Relaxed structures from a DFT study of GeH4 adsorbed on bare Ru(0001)

They can include metastable forms and reference structures, such as a clean host or a free molecule. Learned potentials proposed many of the starting structures, and made any amorphous part.

A slab (GeH4Ru64), relaxed in r2SCAN+rVV10 with the first 32 atoms held:
69
Lattice="10.788 0 0 -5.394 9.3427 0 0 0 23" pbc="T T F"
Ru 0 1.557 5
Ru 2.697 1.557 5
Ru 5.394 1.557 5
Ru 8.091 1.557 5
Ru -1.349 3.893 5
Ru 1.349 3.893 5
Ru 4.045 3.893 5
Ru 6.743 3.893 5
Ru -2.697 6.229 5
Ru 0 6.229 5
Ru 2.697 6.229 5
Ru 5.394 6.229 5
Ru -4.045 8.564 5
Ru -1.349 8.564 5
Ru 1.349 8.564 5
Ru 4.045 8.564 5
Ru 1.349 0.779 7.126
Ru 4.045 0.779 7.126
Ru 6.743 0.779 7.126
Ru 9.44 0.779 7.126
Ru 0 3.114 7.126
Ru 2.697 3.114 7.126
Ru 5.394 3.114 7.126
Ru 8.091 3.114 7.126
Ru -1.349 5.45 7.126
Ru 1.349 5.45 7.126
Ru 4.045 5.45 7.126
Ru 6.743 5.45 7.126
Ru -2.697 7.786 7.126
Ru 0 7.786 7.126
Ru 2.697 7.786 7.126
Ru 5.394 7.786 7.126
Ru 0.007 1.553 9.246
Ru 2.705 1.555 9.243
Ru -1.343 3.886 9.239
Ru 1.356 3.883 9.244
Ru 4.054 3.888 9.241
Ru -2.691 6.221 9.246
Ru 0.002 6.228 9.241
Ru 2.71 6.227 9.244
Ru 5.4 6.222 9.242
Ru -4.04 8.56 9.227
Ru -1.339 8.563 9.247
Ru 1.357 8.563 9.24
Ru 4.053 8.56 9.247
Ru 5.411 1.556 9.254
Ru 8.09 1.558 9.252
Ru 6.752 3.879 9.254
Ru 4.076 0.793 11.292
Ru 6.746 0.771 11.29
Ru 9.416 0.792 11.293
Ru -0.009 3.13 11.307
Ru 2.715 3.13 11.307
Ru 5.396 3.113 11.288
Ru 8.1 3.115 11.291
Ru -1.334 5.427 11.306
Ru 1.35 5.449 11.285
Ru 4.04 5.427 11.306
Ru 6.745 5.416 11.292
Ru 0.027 7.785 11.305
Ru 2.679 7.787 11.306
Ru 1.356 0.835 11.368
Ru -2.644 7.756 11.364
Ru 5.35 7.752 11.369
H 1.345 2.299 12.42
H -1.382 7.025 12.415
H 4.078 7.028 12.419
Ge -4.039 8.561 13.178
H -4.02 8.572 14.711

A slab (GeH4Ru64), relaxed in r2SCAN+rVV10 with the first 32 atoms held:
69
Lattice="10.788 0 0 -5.394 9.3427 0 0 0 23" pbc="T T F"
Ru 0 1.557 5
Ru 2.697 1.557 5
Ru 5.394 1.557 5
Ru 8.091 1.557 5
Ru -1.349 3.893 5
Ru 1.349 3.893 5
Ru 4.045 3.893 5
Ru 6.743 3.893 5
Ru -2.697 6.229 5
Ru 0 6.229 5
Ru 2.697 6.229 5
Ru 5.394 6.229 5
Ru -4.045 8.564 5
Ru -1.349 8.564 5
Ru 1.349 8.564 5
Ru 4.045 8.564 5
Ru 1.349 0.779 7.126
Ru 4.045 0.779 7.126
Ru 6.743 0.779 7.126
Ru 9.44 0.779 7.126
Ru 0 3.114 7.126
Ru 2.697 3.114 7.126
Ru 5.394 3.114 7.126
Ru 8.091 3.114 7.126
Ru -1.349 5.45 7.126
Ru 1.349 5.45 7.126
Ru 4.045 5.45 7.126
Ru 6.743 5.45 7.126
Ru -2.697 7.786 7.126
Ru 0 7.786 7.126
Ru 2.697 7.786 7.126
Ru 5.394 7.786 7.126
Ru 5.402 1.548 9.244
Ru 2.702 1.55 9.24
Ru 8.1 1.552 9.241
Ru -1.342 3.886 9.242
Ru 1.354 3.886 9.247
Ru 4.047 3.892 9.241
Ru 6.755 3.891 9.244
Ru -2.689 6.225 9.246
Ru 0.006 6.225 9.227
Ru 2.706 6.227 9.247
Ru 5.403 6.228 9.24
Ru -1.341 8.56 9.246
Ru 1.357 8.562 9.242
Ru 0.009 1.543 9.254
Ru -4.047 8.565 9.252
Ru 4.062 8.563 9.254
Ru 1.358 0.78 11.29
Ru 4.036 0.793 11.307
Ru 6.76 0.795 11.307
Ru 9.441 0.778 11.289
Ru 0.003 3.08 11.292
Ru 2.711 3.092 11.305
Ru 5.396 3.113 11.285
Ru 8.085 3.091 11.307
Ru 4.073 5.449 11.305
Ru 6.725 5.451 11.307
Ru -2.72 7.799 11.293
Ru 2.728 7.8 11.292
Ru 5.398 7.777 11.29
Ru -1.393 5.415 11.368
Ru 1.4 5.421 11.365
Ru 0.008 7.842 11.368
H -2.667 4.691 12.418
H 2.663 4.692 12.415
H -0.002 9.307 12.419
Ge 0.004 6.226 13.179
H 0 6.229 14.711

A slab (GeH4Ru64), relaxed in rev-vdW-DF2 with the first 32 atoms held:
69
Lattice="10.8452 0 0 -5.4226 9.3922 0 0 0 23.1219" pbc="T T F"
Ru 0 1.565 5.027
Ru 2.711 1.565 5.027
Ru 5.423 1.565 5.027
Ru 8.134 1.565 5.027
Ru -1.356 3.914 5.027
Ru 1.356 3.914 5.027
Ru 4.066 3.914 5.027
Ru 6.779 3.914 5.027
Ru -2.711 6.262 5.027
Ru 0 6.262 5.027
Ru 2.711 6.262 5.027
Ru 5.423 6.262 5.027
Ru -4.066 8.609 5.027
Ru -1.356 8.609 5.027
Ru 1.356 8.609 5.027
Ru 4.066 8.609 5.027
Ru 1.356 0.783 7.164
Ru 4.066 0.783 7.164
Ru 6.779 0.783 7.164
Ru 9.49 0.783 7.164
Ru 0 3.131 7.164
Ru 2.711 3.131 7.164
Ru 5.423 3.131 7.164
Ru 8.134 3.131 7.164
Ru -1.356 5.479 7.164
Ru 1.356 5.479 7.164
Ru 4.066 5.479 7.164
Ru 6.779 5.479 7.164
Ru -2.711 7.827 7.164
Ru 0 7.827 7.164
Ru 2.711 7.827 7.164
Ru 5.423 7.827 7.164
Ru 0.008 1.554 9.301
Ru 2.716 1.559 9.288
Ru 5.43 1.558 9.291
Ru 8.141 1.561 9.288
Ru -1.35 3.906 9.29
Ru 1.361 3.906 9.293
Ru 4.069 3.913 9.289
Ru 6.789 3.912 9.291
Ru -2.706 6.259 9.293
Ru 0.006 6.258 9.278
Ru 2.72 6.261 9.294
Ru 5.43 6.261 9.287
Ru -4.068 8.61 9.299
Ru -1.351 8.606 9.293
Ru 1.365 8.609 9.29
Ru 4.081 8.608 9.301
Ru 9.49 0.783 11.35
Ru 5.424 3.13 11.348
Ru 1.364 0.784 11.352
Ru 4.056 0.799 11.367
Ru 6.796 0.8 11.367
Ru 0.003 3.098 11.354
Ru 2.726 3.107 11.366
Ru 8.128 3.107 11.367
Ru -1.395 5.449 11.422
Ru 1.402 5.452 11.419
Ru 4.095 5.478 11.366
Ru 6.759 5.48 11.367
Ru -2.735 7.841 11.354
Ru 2.742 7.841 11.354
Ru 5.426 7.819 11.352
Ru 0.006 7.877 11.422
H -2.686 4.711 12.477
H 2.685 4.712 12.474
H 0 9.363 12.477
Ge 0.006 6.258 13.26
H 0.003 6.261 14.811

A slab (GeH4Ru64), relaxed in vdW-DF2 with the first 32 atoms held:
69
Lattice="11.1785 0 0 -5.5893 9.6809 0 0 0 23.8326" pbc="T T F"
Ru 0 1.613 5.181
Ru 2.795 1.613 5.181
Ru 5.589 1.613 5.181
Ru 8.384 1.613 5.181
Ru -1.398 4.034 5.181
Ru 1.398 4.034 5.181
Ru 4.191 4.034 5.181
Ru 6.987 4.034 5.181
Ru -2.795 6.455 5.181
Ru 0 6.455 5.181
Ru 2.795 6.455 5.181
Ru 5.589 6.455 5.181
Ru -4.191 8.874 5.181
Ru -1.398 8.874 5.181
Ru 1.398 8.874 5.181
Ru 4.191 8.874 5.181
Ru 1.398 0.807 7.384
Ru 4.191 0.807 7.384
Ru 6.987 0.807 7.384
Ru 9.782 0.807 7.384
Ru 0 3.227 7.384
Ru 2.795 3.227 7.384
Ru 5.589 3.227 7.384
Ru 8.384 3.227 7.384
Ru -1.398 5.647 7.384
Ru 1.398 5.647 7.384
Ru 4.191 5.647 7.384
Ru 6.987 5.647 7.384
Ru -2.795 8.068 7.384
Ru 0 8.068 7.384
Ru 2.795 8.068 7.384
Ru 5.589 8.068 7.384
Ru 0.008 1.601 9.585
Ru 2.799 1.607 9.571
Ru 5.596 1.605 9.577
Ru 8.392 1.609 9.572
Ru -1.393 4.029 9.576
Ru 1.403 4.028 9.581
Ru 4.193 4.033 9.574
Ru 6.997 4.032 9.577
Ru -2.788 6.45 9.579
Ru 0.006 6.45 9.565
Ru 2.803 6.453 9.581
Ru 5.597 6.454 9.57
Ru -4.194 8.876 9.583
Ru -1.39 8.871 9.579
Ru 1.404 8.873 9.576
Ru 4.207 8.874 9.585
Ru 1.411 0.81 11.695
Ru 4.174 0.825 11.717
Ru 7.011 0.826 11.716
Ru 9.777 0.81 11.694
Ru 0.002 3.185 11.697
Ru 2.81 3.197 11.714
Ru 5.589 3.228 11.693
Ru 8.38 3.196 11.716
Ru 4.226 5.649 11.714
Ru 6.961 5.654 11.717
Ru -2.826 8.086 11.697
Ru 2.832 8.087 11.697
Ru 5.593 8.054 11.695
Ru -1.439 5.615 11.786
Ru 1.445 5.62 11.783
Ru 0.007 8.12 11.786
H -2.782 4.851 12.807
H 2.778 4.851 12.804
H -0.002 9.664 12.807
Ge 0.006 6.451 13.659
H 0.002 6.454 15.223

A slab (GeH4Ru64), relaxed in RPBE with the first 32 atoms held:
69
Lattice="10.939 0 0 -5.4695 9.4735 0 0 0 23.322" pbc="T T F"
Ru 0 1.579 5.07
Ru 2.735 1.579 5.07
Ru 5.47 1.579 5.07
Ru 8.204 1.579 5.07
Ru -1.368 3.947 5.07
Ru 1.368 3.947 5.07
Ru 4.102 3.947 5.07
Ru 6.837 3.947 5.07
Ru -2.735 6.316 5.07
Ru 0 6.316 5.07
Ru 2.735 6.316 5.07
Ru 5.469 6.316 5.07
Ru -4.102 8.684 5.07
Ru -1.368 8.684 5.07
Ru 1.368 8.684 5.07
Ru 4.102 8.684 5.07
Ru 1.368 0.79 7.226
Ru 4.102 0.79 7.226
Ru 6.837 0.79 7.226
Ru 9.572 0.79 7.226
Ru 0 3.158 7.226
Ru 2.735 3.158 7.226
Ru 5.469 3.158 7.226
Ru 8.204 3.158 7.226
Ru -1.368 5.526 7.226
Ru 1.368 5.526 7.226
Ru 4.102 5.526 7.226
Ru 6.837 5.526 7.226
Ru -2.735 7.895 7.226
Ru 0 7.895 7.226
Ru 2.735 7.895 7.226
Ru 5.47 7.895 7.226
Ru 0.009 1.566 9.382
Ru 2.739 1.572 9.368
Ru 5.477 1.57 9.372
Ru 8.212 1.574 9.369
Ru -1.362 3.941 9.371
Ru 1.372 3.94 9.375
Ru 4.104 3.946 9.369
Ru 6.848 3.946 9.372
Ru -2.728 6.313 9.374
Ru 0.006 6.312 9.355
Ru 2.743 6.315 9.376
Ru 5.477 6.315 9.368
Ru -4.104 8.685 9.38
Ru -1.361 8.68 9.374
Ru 1.376 8.683 9.371
Ru 4.117 8.683 9.382
Ru 1.376 0.791 11.445
Ru 9.573 0.789 11.443
Ru 0.002 3.123 11.448
Ru 5.471 3.157 11.441
Ru -2.759 7.909 11.449
Ru 2.766 7.91 11.448
Ru 5.473 7.887 11.445
Ru 4.094 0.804 11.462
Ru 6.853 0.805 11.462
Ru 2.749 3.137 11.46
Ru 8.198 3.136 11.461
Ru -1.413 5.492 11.527
Ru 1.42 5.497 11.524
Ru 4.128 5.524 11.46
Ru 6.82 5.526 11.461
Ru 0.007 7.952 11.527
H -2.706 4.756 12.569
H 2.704 4.755 12.566
H -0.002 9.438 12.57
Ge 0.005 6.313 13.366
H 0.002 6.316 14.922
